Relaxed surfaces of Lu6Se2S3 (C2/m)

Miller indices refer to the conventional cell with roughly a = 6.6 Å, b = 11.5 Å, c = 6.7 Å, beta = 109.5°. A slab's termination, or an adsorbate's site, needn't be the most stable one. Unless it was free, the lattice is the bulk crystal's, which may come from another functional.

A (131) slab (24 Lu, 12 S and 8 Se atoms), relaxed in r2SCAN:
44
Lattice="8.5774 0 0 3.4942 10.3197 0 0 0 23.5907" pbc="T T F"
Se 4.792 9.959 7.336
Se 6.571 6.408 7.369
S 3.078 4.703 7.462
S 9.904 8.21 7.546
S 4.728 1.309 7.653
Lu 7.265 0.397 7.89
Lu 2.187 2.229 7.93
Lu 5.556 3.883 7.896
Lu 9.202 5.628 7.974
Lu 7.369 9.051 7.964
Lu 3.892 7.292 8.159
Lu 2.97 4.784 10.238
Lu 8.285 3.057 10.259
Lu 6.392 6.553 10.348
Lu 9.984 8.095 10.279
Lu 4.844 9.841 10.341
Lu 4.679 1.256 10.374
S 2.202 2.133 10.531
Se 7.296 0.449 10.561
Se 5.605 3.852 10.582
S 8.924 5.634 10.586
S 7.448 9.036 10.557
S 8.292 2.982 13.005
Se 3.033 4.764 13.009
Se 9.92 8.166 13.029
S 4.685 9.899 13.034
S 6.437 6.482 13.06
Lu 2.246 2.063 13.242
Lu 3.96 7.36 13.216
Lu 7.288 9.094 13.25
Lu 7.232 0.52 13.312
Lu 8.931 5.559 13.332
Lu 5.668 3.832 13.353
Lu 4.747 1.324 15.431
Lu 8.014 2.988 15.617
Lu 4.764 9.884 15.627
Lu 3.082 4.733 15.695
Lu 6.451 6.387 15.66
Lu 9.951 8.219 15.701
S 3.911 7.307 15.938
S 7.312 0.406 16.045
S 5.56 3.913 16.129
Se 2.068 2.207 16.222
Se 7.341 8.976 16.255

A (10-1) slab (24 Lu, 12 S and 8 Se atoms), relaxed in r2SCAN:
44
Lattice="7.6619 0 0 0 11.4863 0 0 0 23.5655" pbc="T T F"
Se 1.848 3.796 7.329
Se 1.848 7.69 7.329
S 5.675 0 7.535
S 5.727 3.773 7.531
S 5.727 7.713 7.531
Lu 3.835 1.926 7.857
Lu 7.583 1.857 7.916
Lu 3.835 9.56 7.857
Lu 7.583 9.629 7.916
Lu 7.548 5.743 7.96
Lu 3.838 5.743 8.132
Lu 1.776 0 10.222
Lu 5.836 0 10.292
Lu 1.903 3.889 10.324
Lu 5.705 3.918 10.262
Lu 1.903 7.597 10.324
Lu 5.705 7.568 10.262
Se 3.832 1.873 10.542
S 7.613 2.022 10.517
S 7.613 9.464 10.517
Se 3.832 9.613 10.542
S 7.653 5.743 10.591
S 1.861 0 12.974
S 1.9 3.721 13.048
Se 5.681 3.87 13.024
Se 5.681 7.616 13.024
S 1.9 7.765 13.048
Lu 7.61 1.854 13.241
Lu 7.61 9.632 13.241
Lu 3.808 1.825 13.304
Lu 0.076 5.743 13.343
Lu 3.678 5.743 13.273
Lu 3.808 9.661 13.304
Lu 5.675 0 15.433
Lu 1.965 0 15.605
Lu 1.93 3.886 15.649
Lu 1.93 7.601 15.649
Lu 5.678 3.817 15.709
Lu 5.678 7.669 15.709
S 3.786 1.97 16.035
S 3.838 5.743 16.03
S 3.786 9.517 16.035
Se 0.003 1.947 16.236
Se 0.003 9.539 16.236

A (001) slab (12 Lu, 6 S and 4 Se atoms), relaxed in r2SCAN with the first 11 atoms held:
22
Lattice="6.645 0 0 -3.3225 5.7432 0 0 0 26.171" pbc="T T F"
Lu 5.486 0 10.547
Lu 2.277 1.844 10.639
Lu -1.045 3.9 10.639
Se 0 1.886 12.27
Se 3.322 3.857 12.27
Lu 4.368 1.844 13.901
Lu 1.045 3.9 13.901
Lu 1.159 0 13.992
S 5.516 0 15.41
S 2.194 2.029 15.41
S -1.129 3.714 15.41
Lu 0.012 1.899 7.567
Lu 3.335 3.844 7.567
Lu 3.362 0 7.664
S 1.081 0 9.128
S 4.478 1.994 9.135
S 1.155 3.749 9.135
Lu 3.346 0 16.966
Lu -0.037 1.941 17.044
Lu 3.285 3.803 17.044
Se 4.391 1.89 18.611
Se 1.069 3.853 18.611

A (001) slab (24 Lu, 12 S and 8 Se atoms), relaxed in r2SCAN:
44
Lattice="6.645 0 0 0 11.4863 0 0 0 27.8023" pbc="T T F"
Se 0.003 1.739 7.577
Se 3.325 4.004 7.577
Lu 4.411 1.962 9.116
Lu 1.089 3.781 9.116
Lu 1.083 7.739 9.224
Lu 4.405 9.491 9.224
Lu 4.416 5.82 9.27
Lu 1.094 11.409 9.27
S 2.182 1.981 10.729
S 5.505 3.762 10.729
S 2.124 5.747 10.731
S 5.447 11.483 10.731
S 5.584 7.75 10.843
S 2.262 9.479 10.843
Lu 3.241 0.004 12.254
Lu 6.622 1.846 12.265
Lu 3.299 3.897 12.265
Lu 6.564 5.739 12.254
Lu 3.355 7.549 12.289
Lu 0.033 9.68 12.289
Se 4.366 1.922 13.899
Se 1.044 3.821 13.899
Se 1.087 7.665 13.904
Se 4.409 9.564 13.904
Lu 2.098 1.806 15.514
Lu 5.42 3.937 15.514
Lu 2.212 5.748 15.548
Lu 5.476 7.589 15.537
Lu 2.154 9.641 15.537
Lu 5.534 11.482 15.548
S 6.514 2.007 16.959
S 3.191 3.736 16.959
S 3.328 0.003 17.071
S 0.006 5.74 17.071
S 3.27 7.724 17.073
S 6.593 9.505 17.073
Lu 1.036 0.077 18.533
Lu 4.359 5.666 18.533
Lu 4.37 1.996 18.578
Lu 1.047 3.747 18.578
Lu 1.042 7.706 18.687
Lu 4.364 9.524 18.687
Se 5.45 7.482 20.226
Se 2.127 9.747 20.226

A (11-4) slab (42 Lu, 21 S and 14 Se atoms), relaxed in r2SCAN with the first 33 atoms held:
77
Lattice="6.635 0 0 -1.0903 21.9703 0 0 0 28.4468" pbc="T T F"
Lu 2.872 7.819 11.925
Lu 0.496 19.74 12.077
S 0.473 3.768 12.291
Lu 6.075 9.57 12.543
Se 4.98 15.63 12.553
Lu 3.939 21.509 12.605
S 3.893 5.55 12.823
Lu 2.756 11.561 13.042
Lu 1.711 1.53 13.104
Se 1.715 17.44 13.093
S 0.677 7.332 13.355
Lu -0.436 13.33 13.569
Lu 4.913 3.281 13.721
S 3.8 9.279 13.936
Lu 1.722 5.051 14.249
Lu 2.767 15.082 14.187
Se 1.672 21.142 14.198
S 0.585 11.062 14.468
Se 6.133 0.982 14.738
Lu 5.038 7.042 14.748
Lu -0.551 17.073 14.686
S 4.005 12.844 14.999
Lu 2.892 18.842 15.214
Lu 1.606 8.793 15.366
S 0.493 14.791 15.58
Se 6.09 4.683 15.842
Lu -0.54 20.593 15.831
Lu 5.049 10.562 15.894
S 3.913 16.574 16.112
Lu 3.866 0.614 16.33
Se 2.825 6.493 16.382
Lu 1.731 12.554 16.393
S 0.698 18.356 16.644
Se 0.63 20.916 7.511
Se 5.036 0.88 8.093
Lu 4.968 17.019 8.277
Lu 1.815 18.812 8.679
S -0.677 14.638 8.993
Lu 5.063 20.565 9.089
Se 4.978 4.616 9.214
Lu 2.806 0.446 9.571
S 2.847 16.52 9.608
Se 1.728 6.48 9.805
Lu 6.079 2.324 10.142
S -0.415 18.271 10.125
Lu 0.685 12.639 10.312
Lu 3.848 14.254 10.541
S 2.737 20.207 10.66
Lu 2.807 4.199 10.79
Se 1.632 10.119 10.852
Lu 0.652 15.938 10.964
S 0.586 0.051 11.137
Lu 6.121 6.023 11.24
Se 4.952 11.853 11.368
Lu 3.988 18.013 11.593
S 3.972 1.811 11.67
Lu 0.592 2.337 16.857
Lu 4.958 14.296 17.071
S 3.858 20.303 17.217
Lu 3.844 4.101 17.354
Se 2.86 10.249 17.578
Lu 1.759 16.11 17.607
S 1.667 0.061 17.727
Lu 0.51 6.153 17.979
Se -0.438 12.044 18.137
Lu 5.043 18.015 18.085
S 5.012 1.902 18.271
Lu 3.989 7.826 18.409
Lu 0.489 9.466 18.638
S 1.599 3.82 18.725
Lu 1.663 19.792 18.692
Lu 5.043 21.605 19.234
S 4.978 5.494 19.367
Lu 2.728 1.568 19.708
S 1.859 7.42 19.946
Lu 6.086 3.196 20.249
Lu 2.784 4.987 20.657
